Relaxed structures from a DFT study of these cases:
- a layer of atomic N on the Mo(110) surface; 10.7 N atoms/nm²
- subsurface interstitial N under the Mo(110) surface
- inward diffusion of N at the Mo(110) surface
- outward diffusion of N at the Mo(110) surface
- the transition state for diffusion of N into the Mo(110) surface

They can include metastable forms, forms that only their symmetry keeps from distorting, and reference structures, such as a clean host or a free molecule. Many lattices were held, and may come from another functional. Learned potentials proposed many of the starting structures, and made any amorphous part.

A slab (48 Mo and 6 N atoms), relaxed in rev-vdW-DF2 with the first 16 atoms held:
54
Lattice="7.7127 0 0 -2.5709 7.2716 0 0 0 24.6" pbc="T T F"
Mo 0 0 5.5
Mo 2.571 0.909 5.5
Mo 5.142 1.818 5.5
Mo 0 2.727 5.5
Mo 2.571 3.636 5.5
Mo 5.142 4.545 5.5
Mo 0 5.454 5.5
Mo 2.571 6.363 5.5
Mo 3.856 0 7.727
Mo 6.427 0.909 7.727
Mo 1.286 1.818 7.727
Mo 3.856 2.727 7.727
Mo -1.286 3.636 7.727
Mo 1.286 4.545 7.727
Mo 3.856 5.454 7.727
Mo -1.286 6.363 7.727
Mo 2.573 0.905 9.956
Mo 5.142 1.818 9.973
Mo 0.004 2.726 9.955
Mo 2.577 3.635 9.954
Mo 5.147 4.543 9.956
Mo -0.006 5.455 9.967
Mo 2.576 6.357 9.956
Mo 5.136 7.27 9.954
Mo 1.264 1.815 12.149
Mo 6.422 0.913 12.172
Mo 3.886 2.715 12.171
Mo 6.415 3.655 12.214
Mo 1.278 4.551 12.156
Mo 3.871 5.458 12.192
Mo -1.289 6.357 12.189
Mo 1.287 7.261 12.19
Mo 2.584 3.577 14.3
Mo 2.597 0.896 14.362
Mo -0.032 2.738 14.358
Mo 2.652 6.379 14.374
Mo 0.042 0.039 14.456
Mo 5.142 1.861 14.483
Mo 5.095 4.573 14.539
Mo -0.035 5.438 14.466
Mo 1.833 4.499 16.439
N 2.845 6.237 16.487
Mo 1.128 7.243 16.547
Mo 1.143 2.035 16.641
Mo -1.172 3.804 16.74
N 0.069 5.408 16.679
Mo 6.374 0.815 16.753
Mo 3.836 2.58 16.844
Mo -1.447 6.684 16.765
Mo 4.292 5.28 17.505
N 2.547 1.105 17.644
N -0.43 2.307 17.722
N 4.932 3.532 18.052
N 4.813 6.951 18.188

A slab (48 Mo and 6 N atoms), relaxed in rev-vdW-DF2 with the first 16 atoms held:
54
Lattice="7.7127 0 0 -2.5709 7.2716 0 0 0 24.6" pbc="T T F"
Mo 0 0 5.5
Mo 2.571 0.909 5.5
Mo 5.142 1.818 5.5
Mo 0 2.727 5.5
Mo 2.571 3.636 5.5
Mo 5.142 4.545 5.5
Mo 0 5.454 5.5
Mo 2.571 6.363 5.5
Mo 3.856 0 7.727
Mo 6.427 0.909 7.727
Mo 1.286 1.818 7.727
Mo 3.856 2.727 7.727
Mo -1.286 3.636 7.727
Mo 1.286 4.545 7.727
Mo 3.856 5.454 7.727
Mo -1.286 6.363 7.727
Mo 7.695 0.003 9.938
Mo 2.597 0.946 9.924
Mo 0.01 5.442 9.94
Mo 5.134 1.81 9.988
Mo -0.013 2.72 9.975
Mo 2.569 3.626 9.978
Mo 5.138 4.532 9.968
Mo 2.573 6.348 9.971
Mo -1.192 6.496 11.985
Mo 6.404 0.888 12.203
Mo 1.232 1.814 12.197
Mo 6.373 3.63 12.242
Mo 1.265 4.514 12.188
Mo 1.303 7.227 12.213
Mo 3.823 2.671 12.257
Mo 3.867 5.393 12.257
N 5.717 5.38 13.396
Mo 2.52 0.808 14.423
Mo -0.116 5.365 14.437
Mo 2.538 6.222 14.446
Mo 5.074 1.692 14.526
Mo -0.114 2.642 14.481
Mo 2.462 3.488 14.488
Mo 5.099 7.159 14.49
Mo 4.92 4.275 14.809
Mo 1.135 4.473 16.648
Mo 1.287 7.045 16.571
Mo 1.016 1.859 16.747
Mo 6.298 0.706 16.755
Mo 3.631 2.411 16.85
Mo 3.703 5.193 16.87
Mo -1.369 6.406 16.886
Mo 6.203 3.527 17.042
N 2.485 0.802 17.584
N -0.286 5.023 17.811
N 4.664 6.636 17.845
N -0.451 2.124 17.924
N 4.501 3.748 17.985

A slab (48 Mo and 6 N atoms), relaxed in rev-vdW-DF2 with the first 16 atoms held:
54
Lattice="7.7127 0 0 -2.5709 7.2716 0 0 0 24.6" pbc="T T F"
Mo 0 0 5.5
Mo 2.571 0.909 5.5
Mo 5.142 1.818 5.5
Mo 0 2.727 5.5
Mo 2.571 3.636 5.5
Mo 5.142 4.545 5.5
Mo 0 5.454 5.5
Mo 2.571 6.363 5.5
Mo 3.856 0 7.727
Mo 6.427 0.909 7.727
Mo 1.286 1.818 7.727
Mo 3.856 2.727 7.727
Mo -1.286 3.636 7.727
Mo 1.286 4.545 7.727
Mo 3.856 5.454 7.727
Mo -1.286 6.363 7.727
Mo 0.001 2.729 9.948
Mo 2.579 3.631 9.947
Mo 2.569 6.361 9.944
Mo 2.567 0.907 9.968
Mo 5.139 1.819 9.954
Mo 5.146 4.55 9.971
Mo -0.003 5.46 9.96
Mo -2.569 7.266 9.964
Mo 1.313 4.522 12.142
Mo 3.877 0 12.188
Mo 6.394 0.938 12.151
Mo 1.278 1.826 12.169
Mo 3.854 2.731 12.211
Mo -1.28 3.63 12.181
Mo 3.849 5.453 12.191
Mo -1.284 6.376 12.222
Mo 7.401 0.237 14.426
Mo 2.552 0.839 14.425
Mo -0.003 2.742 14.427
Mo 2.658 3.539 14.441
Mo 5.187 4.634 14.437
Mo 0.308 5.246 14.386
N -1.286 6.383 14.396
Mo 2.575 6.359 14.418
Mo 5.078 1.895 14.478
Mo -1.336 6.427 16.55
Mo 1.406 4.492 16.619
Mo 6.359 0.904 16.718
Mo 3.895 2.692 16.75
Mo 3.825 5.417 16.683
Mo 1.293 7.193 16.693
Mo 1.27 1.869 16.812
Mo -1.231 3.678 16.814
N 0.043 5.517 17.583
N 2.928 1.326 17.735
N 4.862 6.825 17.693
N -0.275 2.334 17.827
N 4.795 4.057 17.761

A slab (48 Mo and 6 N atoms), relaxed in rev-vdW-DF2 with the first 16 atoms held:
54
Lattice="7.7127 0 0 -2.5709 7.2716 0 0 0 24.6" pbc="T T F"
Mo 0 0 5.5
Mo 2.571 0.909 5.5
Mo 5.142 1.818 5.5
Mo 0 2.727 5.5
Mo 2.571 3.636 5.5
Mo 5.142 4.545 5.5
Mo 0 5.454 5.5
Mo 2.571 6.363 5.5
Mo 3.856 0 7.727
Mo 6.427 0.909 7.727
Mo 1.286 1.818 7.727
Mo 3.856 2.727 7.727
Mo -1.286 3.636 7.727
Mo 1.286 4.545 7.727
Mo 3.856 5.454 7.727
Mo -1.286 6.363 7.727
Mo 2.586 3.627 9.948
Mo 2.571 6.36 9.949
Mo 7.704 0.002 9.955
Mo 2.574 0.903 9.958
Mo 5.146 1.808 9.972
Mo 0.004 2.729 9.955
Mo 5.149 4.541 9.96
Mo 0.001 5.459 9.951
Mo 1.298 4.548 12.147
Mo 3.88 0.015 12.199
Mo 6.426 0.914 12.196
Mo 1.271 1.84 12.159
Mo 3.861 2.728 12.21
Mo 6.422 3.62 12.165
Mo 3.827 5.464 12.177
Mo -1.321 6.38 12.185
N -1.387 6.428 14.235
Mo 2.514 0.842 14.351
Mo -0.034 2.765 14.363
Mo 2.654 3.573 14.429
Mo 5.155 4.637 14.36
Mo 0.236 5.319 14.362
Mo 2.597 6.394 14.434
Mo 5.113 1.851 14.533
Mo 7.485 0.237 15.055
Mo 1.389 4.544 16.533
Mo 1.023 7.141 16.567
Mo 0.874 2.018 16.726
Mo -1.3 3.91 16.73
Mo 3.855 5.397 16.698
Mo 3.634 2.562 16.827
Mo 6.015 0.802 17.104
N -0.19 5.549 17.386
N 2.411 1.144 17.669
N 4.656 3.878 17.713
N -0.716 2.354 17.803
Mo -1.587 6.85 17.762
N 4.306 6.692 18.249
